Relaxed structures: amorphous Ge10Te58Se32

A learned potential made each cell by melting and quenching, and DFT then relaxed it at 0 K.

A cell of the glass, with its volume free (10 Ge, 32 Se and 58 Te atoms), relaxed in r2SCAN+rVV10:
100
Lattice="15.0069 0 0 0 15.0069 0 0 0 15.0069" pbc="T T T"
Te 5.18 13.54 0.101
Te 3.117 2.292 0.155
Se 14.516 11.047 0.488
Se 11.568 2.435 0.718
Te 4.285 4.963 0.735
Te 11.827 14.895 1.01
Se 2.7 13.361 1.151
Te 1.012 5.965 1.373
Te 8.48 6.412 1.602
Te 8.896 2.154 1.743
Te 4.781 7.957 1.687
Te 14.217 14.564 2.264
Se 4.279 10.402 2.417
Te 6.083 1.781 2.544
Se 10.671 9.182 2.666
Se 2.738 0.051 2.867
Te 11.804 4.543 2.883
Se 6.515 10.88 3.061
Te 6.66 14.118 3.169
Se 14.402 8.345 3.344
Te 14.672 3.502 3.541
Se 2.714 7.47 3.556
Te 0.386 10.679 3.647
Se 9.485 3.807 3.718
Te 9.911 11.414 3.741
Se 2.247 3.447 4.044
Te 5.954 5.226 4.181
Ge 12.213 8.416 4.301
Te 8.911 14.513 4.779
Te 2.506 13.397 4.936
Te 13.346 13.862 4.859
Ge 2.385 5.644 4.973
Se 11.657 6.213 4.98
Te 11.931 1.152 5.422
Te 7.544 7.194 5.375
Te 6.698 2.858 5.601
Te 6.231 11.163 5.691
Te 0.928 0.432 6.062
Se 0.283 6.036 6.118
Te 13.857 3.01 6.193
Te 1.072 9.598 6.202
Te 5.363 8.61 6.303
Te 9.515 10.39 6.285
Te 12.251 9.748 6.536
Te 3.405 1.828 6.681
Se 3.799 5.594 6.937
Se 9.967 3.93 7.23
Te 4.662 14.4 7.29
Te 8.397 14.321 7.592
Te 2.072 11.669 7.666
Ge 1.674 5.749 8.007
Te 7.47 3.426 8.154
Te 9.112 7.225 8.486
Te 10.844 13.377 8.525
Te 6.431 11.92 8.879
Te 14.726 12.432 9.019
Se 0.979 3.813 9.194
Ge 11.272 3.887 9.205
Se 12.882 2.124 9.275
Te 6.526 6.41 9.41
Te 12.5 6.161 9.45
Te 4.605 2.688 9.591
Se 1.376 7.414 9.674
Se 9.262 9.366 9.679
Te 5.696 0.032 9.865
Te 4.533 10.19 10.042
Te 0.39 14.932 9.976
Ge 11.337 0.476 10.092
Se 9.182 1.536 10.245
Ge 0.747 5.464 10.905
Te 12 9.389 11.112
Te 3.182 13.805 11.145
Se 9.954 3.572 11.163
Te 6.09 8.298 11.347
Te 9.062 12.574 11.555
Se 13.517 5.548 11.721
Te 6.202 3.793 11.784
Se 14.483 9.463 12.05
Te 11.8 12.457 12.093
Se 12.042 0.046 12.323
Te 0.661 12.93 12.286
Se 0.131 1.781 12.501
Se 2.495 5.142 12.457
Te 4.661 11.911 12.741
Se 9.228 6.856 12.796
Ge 10.956 8.409 13.297
Te 5.934 1.637 13.524
Ge 1.358 3.456 13.65
Te 8.7 0.976 13.797
Te 1.922 11.149 14.228
Te 8.361 13.268 14.168
Te 1.048 0.076 14.339
Ge 14.357 8.946 14.379
Se 9.634 9.988 14.488
Ge 8.21 8.082 14.649
Se 6.066 9.034 14.568
Se 1.455 7.847 14.702
Se 12.539 7.496 14.829
Se 14.581 4.389 14.89
Te 7.092 4.591 14.992

A cell of the glass, with its volume free (10 Ge, 32 Se and 58 Te atoms), relaxed in r2SCAN+rVV10:
100
Lattice="15.0076 0 0 0 15.0076 0 0 0 15.0076" pbc="T T T"
Te 4.654 4.995 0.221
Se 8.085 10.841 0.516
Se 13.958 1.722 0.721
Ge 13.747 10.922 0.749
Se 11.899 9.436 0.786
Te 3.688 11.344 0.802
Se 13.343 13.251 0.972
Ge 0.967 0.326 1.123
Se 3.205 8.874 1.056
Te 9.504 12.906 1.226
Te 5.604 7.678 1.321
Se 8.493 6.694 1.372
Se 7.012 3.099 1.455
Te 10.675 1.217 1.645
Se 2.78 1.81 1.724
Te 8.024 0.65 1.83
Se 14.21 6.405 1.885
Te 11.98 5.104 2.066
Ge 13.215 8.457 2.534
Se 14.936 10.11 2.639
Te 6.619 10.311 2.609
Te 8.662 4.604 2.795
Se 1.149 13.819 3.072
Te 3.483 5.991 3.26
Se 5.224 14.133 3.276
Ge 3.091 0.161 3.439
Se 10.73 12.307 3.369
Te 8.836 9.005 3.808
Te 14.655 3.534 4.22
Te 2.852 10.27 4.409
Se 12.051 8.395 4.597
Te 5.075 3.952 4.81
Te 11.538 5.831 4.761
Se 14.26 1.158 5.014
Te 6.97 5.984 5.002
Te 8.814 13.027 5.084
Te 1.578 6.941 5.15
Ge 5.593 0.266 5.394
Se 7.009 2.12 5.547
Se 3.316 1.075 5.627
Te 2.058 12.549 5.708
Te 5.292 9.985 5.766
Se 10.676 2.867 6.099
Te 1.412 4.446 6.204
Te 8.657 10.433 6.17
Te 13.019 12.929 6.223
Ge 12.685 1.673 6.722
Se 6.388 13.638 6.87
Te 5.288 7.444 6.966
Se 14.876 11.904 7.679
Te 11.115 6.697 7.836
Se 12.034 14.659 7.81
Te 8.197 7.15 7.897
Te 14.345 7.953 8.002
Ge 11.209 4.12 8.099
Te 1.915 8.894 8.206
Se 13.425 3.267 8.353
Te 8.085 0.327 8.701
Te 4.671 1.553 8.757
Te 11.334 10.321 8.794
Te 3.45 12.626 8.759
Te 5.826 4.089 9.032
Te 9.537 12.755 9.135
Te 2.026 2.41 9.266
Se 0.772 0.176 9.499
Te 3.488 5.481 9.483
Te 14.939 5.962 9.815
Se 9.845 3.816 9.998
Te 13.509 11.438 10.03
Te 5.8 12.015 10.145
Te 10.206 1.342 10.373
Te 7.822 8.65 10.414
Te 1.685 9.755 10.837
Ge 10.35 9.063 10.949
Te 2.111 13.647 11.034
Te 6.574 14.479 11.198
Se 11.443 7.035 11.476
Te 2.474 4.094 11.733
Te 8.878 12.389 11.924
Se 13.437 3.015 11.985
Te 0.086 7.686 11.981
Te 4.287 8.71 12.127
Se 13.117 14.27 12.26
Se 6.697 2.417 12.417
Se 10.73 10.646 12.648
Te 6.376 5.254 12.666
Te 4.48 11.519 13.057
Te 8.902 4.381 13.377
Te 6.801 8.115 13.481
Ge 12.911 1.285 13.551
Se 14.848 10.952 13.635
Te 13.538 4.854 13.741
Te 2.493 6.286 13.77
Te 10.247 6.798 13.8
Ge 14.523 13.29 13.885
Se 1.568 14.489 13.965
Se 10.59 1.532 14.08
Te 5.784 13.961 14.143
Te 4.974 1.655 14.184
Te 0.947 4.057 14.844

A cell of the glass, with its volume free (10 Ge, 32 Se and 58 Te atoms), relaxed in r2SCAN+rVV10:
100
Lattice="15.0207 0 0 0 15.0207 0 0 0 15.0207" pbc="T T T"
Te 8.532 3.236 0.213
Se 3.679 14.517 0.408
Te 0.249 13.786 0.942
Se 8.363 0.219 1.106
Se 11.527 4.941 1.193
Te 13.713 6.216 1.251
Te 12.076 11.374 1.388
Te 5.041 4.687 1.518
Se 1.82 7.315 1.626
Se 7.914 9.137 1.57
Ge 5.685 10.016 1.665
Se 5.626 12.351 2.222
Te 10.651 14.406 2.268
Se 1.89 10.898 2.351
Se 1.49 2.978 2.538
Te 2.458 14.787 2.825
Te 6.759 0.836 3.01
Te 13.44 2.42 3.137
Te 7.117 3.583 3.065
Te 13.551 13.099 3.143
Ge 2.646 8.814 3.249
Ge 3.449 12.389 3.326
Se 5 8.63 3.481
Te 13.243 7.583 3.698
Se 10.728 7.657 3.734
Te 10.575 10.395 3.752
Te 10.864 1.66 3.872
Ge 2.477 3.454 4.55
Te 7.668 12.312 4.659
Te 9.835 4.971 4.897
Se 3.555 5.567 4.861
Se 0.667 14.413 5.002
Se 4.161 1.836 5.141
Te 7.4 6.37 5.072
Ge 14.692 1.526 5.252
Te 1.191 9.4 5.338
Se 3.791 11.968 5.655
Te 5.602 13.767 5.783
Te 12.113 10.318 6.081
Se 0.977 3.177 6.395
Te 13.251 5.049 6.402
Te 8.162 8.571 6.513
Te 11.577 12.968 6.529
Te 8.907 12.809 7.14
Se 13.389 0.891 7.167
Ge 4.895 2.864 7.174
Te 7.427 2.502 7.304
Te 10.786 5.95 7.339
Te 1.04 7.551 7.343
Te 3.83 5.245 7.396
Se 0.11 12.137 7.521
Ge 12.929 3.063 8.057
Te 1.87 13.918 8.368
Te 3.163 9.179 8.575
Se 10.669 2.913 8.812
Te 5.605 11.201 8.944
Te 7.095 7.975 8.979
Se 3.966 1.705 9.075
Te 11.056 0.363 9.394
Te 14.341 10.683 9.469
Te 6.469 0.998 9.716
Te 10.006 10.382 9.714
Se 14.552 3.344 9.823
Te 14.486 5.891 10.139
Te 11.258 7.871 10.056
Te 3.849 12.846 10.157
Te 8.902 6.476 10.529
Se 8.337 12.821 10.46
Te 0.014 14.87 10.504
Te 12.135 11.896 10.664
Se 4.547 4.57 10.83
Se 3.029 8.402 10.996
Te 9.085 0.252 11.429
Te 5.024 6.904 11.698
Te 2.146 3.859 11.898
Te 12.891 1.445 12.229
Se 13.577 8.883 12.188
Te 8.86 3.272 12.336
Te 1.921 11.305 12.396
Se 10.976 4.862 12.502
Se 7.444 9.489 12.536
Te 6.007 0.278 12.558
Ge 7.671 11.866 12.557
Te 1.613 14.067 12.655
Te 13.897 6.164 12.894
Se 5.586 12.815 13.186
Te 14.587 3.229 13.591
Te 14.942 10.153 13.955
Te 13.181 12.986 14.115
Se 9.367 12.01 14.242
Se 10.874 8.468 14.345
Se 11.928 0.275 14.369
Te 2.827 1.706 14.437
Te 2.255 4.856 14.447
Ge 10.315 6.136 14.506
Ge 8.829 9.689 14.464
Te 5.482 2.715 14.585
Te 3.599 7.598 14.57
Se 4.337 10.101 14.772
Se 8.04 5.814 14.986

A cell of the glass, with its volume free (10 Ge, 32 Se and 58 Te atoms), relaxed in r2SCAN+rVV10:
100
Lattice="15.0636 0 0 0 15.0636 0 0 0 15.0636" pbc="T T T"
Se 1.916 8.881 0.043
Te 4.202 12.695 0.016
Te 12.762 9.676 0.12
Se 12.488 5.498 0.153
Te 9.436 2.542 0.329
Te 5.474 2.6 0.301
Te 9.623 8.392 0.497
Te 5.653 10.266 0.646
Ge 13.071 3.278 0.81
Te 8.883 11.059 0.844
Te 2.548 6.114 1.362
Te 11.543 11.935 1.526
Se 0.095 3.203 1.968
Se 11.317 2.559 2.208
Se 14.191 14.473 2.331
Te 3.169 0.574 2.408
Te 9.157 5.157 2.503
Te 7.118 7.068 2.465
Se 0.415 6.717 2.672
Se 4.876 13.796 2.91
Te 7.378 14.531 2.879
Te 11.592 7.357 3.075
Te 3.686 4.368 3.187
Te 4.793 9.892 3.234
Te 0.794 9.159 3.284
Te 7.68 2.877 3.353
Ge 14.659 1.431 3.511
Te 10.503 14.045 3.654
Te 10.896 9.983 4.442
Se 6.998 10.979 4.405
Te 13.517 13.146 4.411
Se 1.008 12.267 4.473
Te 5.254 6.122 4.551
Se 12.91 2.077 4.969
Se 1.285 1.145 5.179
Te 11.91 5.703 5.349
Te 8.865 8.493 5.554
Te 2.121 8.716 5.711
Te 9.665 12.371 5.662
Te 9.779 2.558 5.914
Te 7.47 4.17 5.866
Te 0.776 4.709 5.992
Te 3.932 12.58 6.151
Te 14.32 6.945 6.275
Ge 0.975 10.953 6.452
Ge 5.929 10.956 6.561
Ge 14.508 1.551 6.68
Se 13.707 10.69 6.865
Te 4.747 2.318 6.983
Se 10.4 7.021 6.983
Se 5.61 8.743 7.452
Te 13.625 14.527 7.936
Se 11.111 3.4 7.987
Te 4.065 4.763 7.984
Se 15.027 3.407 8.079
Se 2.432 11.883 8.097
Te 2.808 0.617 8.162
Se 7.326 11.812 8.287
Te 9.773 14.99 8.914
Se 8.045 5.412 9.052
Se 7.801 1.509 9.176
Ge 7.107 9.596 9.167
Ge 13.471 10.436 9.24
Ge 9.231 3.364 9.438
Se 12.699 8.161 9.552
Se 9.32 8.942 9.681
Se 1.162 6.358 9.774
Se 11.915 12.056 9.937
Te 5.755 5.008 10.176
Te 13.675 0.88 10.306
Se 0.445 10.219 10.473
Te 2.69 1.659 10.671
Ge 14.74 7.961 10.728
Te 4.562 12.81 10.98
Se 5.738 9.32 11.072
Te 11.3 5.642 11.175
Te 5.045 0.349 11.569
Se 10.21 3.298 11.645
Te 0.213 14.188 11.722
Te 10.264 14.881 11.668
Te 2.491 5.813 11.93
Te 7.841 13.594 11.962
Te 9.333 8.275 12.306
Te 11.904 11.06 12.378
Se 14.685 3.534 12.795
Te 7.384 10.251 12.798
Te 3.082 8.353 12.874
Se 3.07 11.901 12.899
Ge 13.216 5.44 12.958
Se 14.37 7.497 13.029
Te 7.743 5.377 13.306
Se 7.098 2.717 13.421
Te 13.374 13.207 13.499
Se 13.194 2.027 13.834
Te 2.991 2.784 14.226
Te 0.207 10.881 14.648
Te 5.87 6.539 14.807
Te 2.178 0.166 14.908
Te 7.499 14.049 14.935
Te 10.136 14.887 15.008

A cell of the glass, with its volume free (10 Ge, 32 Se and 58 Te atoms), relaxed in r2SCAN+rVV10:
100
Lattice="15.0314 0 0 0 15.0314 0 0 0 15.0314" pbc="T T T"
Te 3.472 12.718 0.259
Te 8.736 1.423 0.442
Se 5.358 8.98 0.356
Te 6.578 12.818 0.969
Te 5.178 3.593 1.148
Te 12.942 11.016 1.119
Te 14.294 4.494 1.404
Se 10.74 3.515 1.675
Te 12.652 1.724 1.799
Se 8.39 6.856 1.807
Te 0.723 0.151 1.894
Te 11.072 14.42 1.871
Te 0.368 8.38 2.047
Ge 6.524 8.24 2.312
Te 11.252 9.276 2.426
Te 4.604 0.81 2.659
Te 13.197 6.81 2.694
Te 1.534 3.721 2.798
Ge 2.975 12.386 2.828
Se 3.331 9.991 3.137
Se 0.661 12.975 3.192
Se 4.837 6.937 3.391
Te 5.86 4.612 3.619
Se 6.939 10.216 3.604
Se 6.952 1.185 3.699
Se 0.667 1.725 4.085
Te 9.737 3.546 4.114
Te 8.755 13.157 4.083
Se 4.363 13.676 4.227
Te 9.391 10.105 4.594
Te 9.374 7.152 4.756
Te 12.336 3.988 5.133
Se 1.488 6.926 5.066
Ge 2.265 9.194 5.151
Te 12.653 12.954 5.283
Te 10.642 14.828 5.452
Se 0.436 10.674 5.557
Te 2.916 2.193 6.213
Te 6.874 1.125 6.26
Te 13.472 8.126 6.459
Te 7.091 12.697 6.473
Te 0.664 3.641 6.943
Te 7.963 3.688 6.887
Se 3.73 11.523 7.047
Te 12.61 1.745 7.091
Te 6.963 8.191 7.145
Se 3.656 9.18 7.065
Se 4.392 5.359 7.234
Ge 2.025 5.878 7.213
Se 9.372 7.178 7.327
Te 12.566 5.709 7.374
Ge 1.387 11.901 7.44
Se 0.928 14.122 7.368
Se 11.496 9.623 7.492
Te 12.781 11.839 7.818
Se 4.154 3.228 8.235
Te 9.212 13.323 8.251
Te 9.779 2.61 8.681
Se 5.538 12.929 8.964
Te 13.139 0.053 9.536
Se 1.885 6.662 9.483
Te 9.178 10.833 9.555
Te 3.037 14.953 9.624
Te 6.317 8.096 9.793
Te 0.704 10.781 9.786
Te 6.517 5.279 10.041
Te 7.049 14.639 10.107
Se 1.348 1.794 10.223
Te 14.725 7.757 10.364
Te 12.981 2.765 10.482
Se 9.83 7.551 10.646
Te 3.098 9.671 10.568
Te 10.747 14.579 10.859
Te 8.115 2.517 11.024
Te 11.221 11.75 11.269
Se 13.334 5.692 11.549
Ge 8.408 5.939 11.678
Te 4.069 12.064 11.75
Te 4.87 0.303 11.843
Se 12.715 9.383 12.005
Ge 11.674 7.309 12.113
Te 4.228 3.611 12.153
Se 6.411 11.094 12.193
Se 0.891 13.75 12.342
Se 9.618 4.042 12.443
Ge 0.818 1.151 12.455
Te 3.638 6.299 12.72
Te 13.435 2.014 13.103
Se 7.054 6.905 13.357
Te 7.582 14.411 13.946
Te 2.654 2.267 14.035
Te 1.426 5.528 14.246
Se 10.937 6.591 14.293
Te 0.305 8.082 14.353
Se 9.099 10.05 14.43
Ge 6.795 10.656 14.526
Ge 8.862 7.697 14.635
Te 11.403 12.792 14.66
Te 0.587 12.941 14.736
Se 7.313 3.493 14.771

A cell of the glass, with its volume free (10 Ge, 32 Se and 58 Te atoms), relaxed in r2SCAN+rVV10:
100
Lattice="15.003 0 0 0 15.003 0 0 0 15.003" pbc="T T T"
Te 14.985 0.145 0.091
Te 5.682 13.953 0.274
Te 11.555 11.577 0.65
Ge 7.791 4.376 0.702
Te 2.072 11.567 0.78
Se 8.582 6.614 0.889
Se 5.494 4.745 1.124
Te 7.288 11.818 1.125
Te 13.521 8.309 1.219
Te 12.744 5.522 1.331
Te 10.54 14.056 1.307
Ge 6.226 7.018 1.387
Te 2.365 1.094 1.644
Te 2.97 7.734 1.637
Te 0.35 4.671 1.683
Se 8.735 2.583 1.949
Se 0.069 10.813 2.168
Te 3.364 13.363 2.344
Te 11.935 2.096 2.915
Te 14.328 13.454 2.993
Te 9.618 8.944 3.216
Te 8.581 13.293 3.16
Se 5.444 1.607 3.408
Te 14.476 1.295 3.624
Se 6.38 8.022 3.602
Se 12.142 9.39 3.562
Te 5.282 10.315 3.565
Ge 7.553 2.521 4.014
Te 0.499 7.365 3.975
Te 11.558 4.578 4.197
Se 3.366 4.138 4.443
Se 7.288 4.712 4.857
Se 1.945 11.322 5.04
Te 8.927 10.673 5.228
Se 2.429 0.535 5.294
Se 8.95 1.078 5.347
Te 14.45 4.813 5.401
Te 13.279 12.511 5.375
Ge 4.853 0.612 5.502
Se 3.782 10.063 5.752
Se 5.645 13.453 5.753
Te 2.071 5.863 5.902
Ge 5.213 4.239 5.962
Te 14.762 8.905 6.212
Te 12.078 8.212 6.252
Ge 2.057 13.368 6.343
Te 8.661 8.209 6.66
Se 11.335 3.984 6.793
Se 14.766 13.8 7.045
Se 5.465 2.184 7.195
Te 9.286 2.535 7.369
Te 14.172 2.747 7.436
Se 4.798 6.009 7.408
Te 8.259 13.123 7.662
Te 1.895 2.401 7.947
Te 3.728 13.383 8.313
Te 2.398 8.761 8.703
Te 7.203 5.235 8.815
Te 6.487 10.988 8.773
Te 11.921 7.046 8.923
Te 10.612 12.212 9.116
Te 11.727 14.709 9.063
Te 14.518 5.401 9.183
Te 8.574 9.223 9.235
Te 7.482 0.135 9.388
Te 14.902 11.991 9.799
Te 1.534 14.194 9.874
Te 2.069 4.274 10.024
Se 9.31 4.302 10.237
Te 13.245 8.9 10.509
Te 4.376 9.123 10.648
Te 0.723 7.593 10.684
Se 10.618 0.91 11.027
Se 4.247 1.087 11.036
Se 14.346 1.795 10.98
Te 5.58 5.302 11.036
Te 7.041 12.91 11.37
Te 12.553 4.618 12.098
Te 3.366 11.307 12.084
Te 6.318 2.184 12.181
Te 0.618 10.872 12.248
Ge 9.028 5.347 12.305
Ge 12.566 1.125 12.4
Se 7.092 6.724 12.529
Te 0.934 3.325 12.635
Te 9.189 9.457 12.81
Ge 2.768 1.314 12.879
Te 10.909 11.586 12.962
Se 11.007 6.422 13.077
Te 6.636 10.575 13.11
Se 1.519 14.338 13.143
Se 2.864 5.208 13.389
Te 7.7 14.828 13.373
Se 8.669 3.412 13.693
Se 12.883 14.186 13.671
Se 12.343 2.878 13.998
Se 14.865 7.677 13.973
Se 4.099 1.747 14.819
Ge 1.522 6.323 14.967
Se 4.858 8.382 14.996
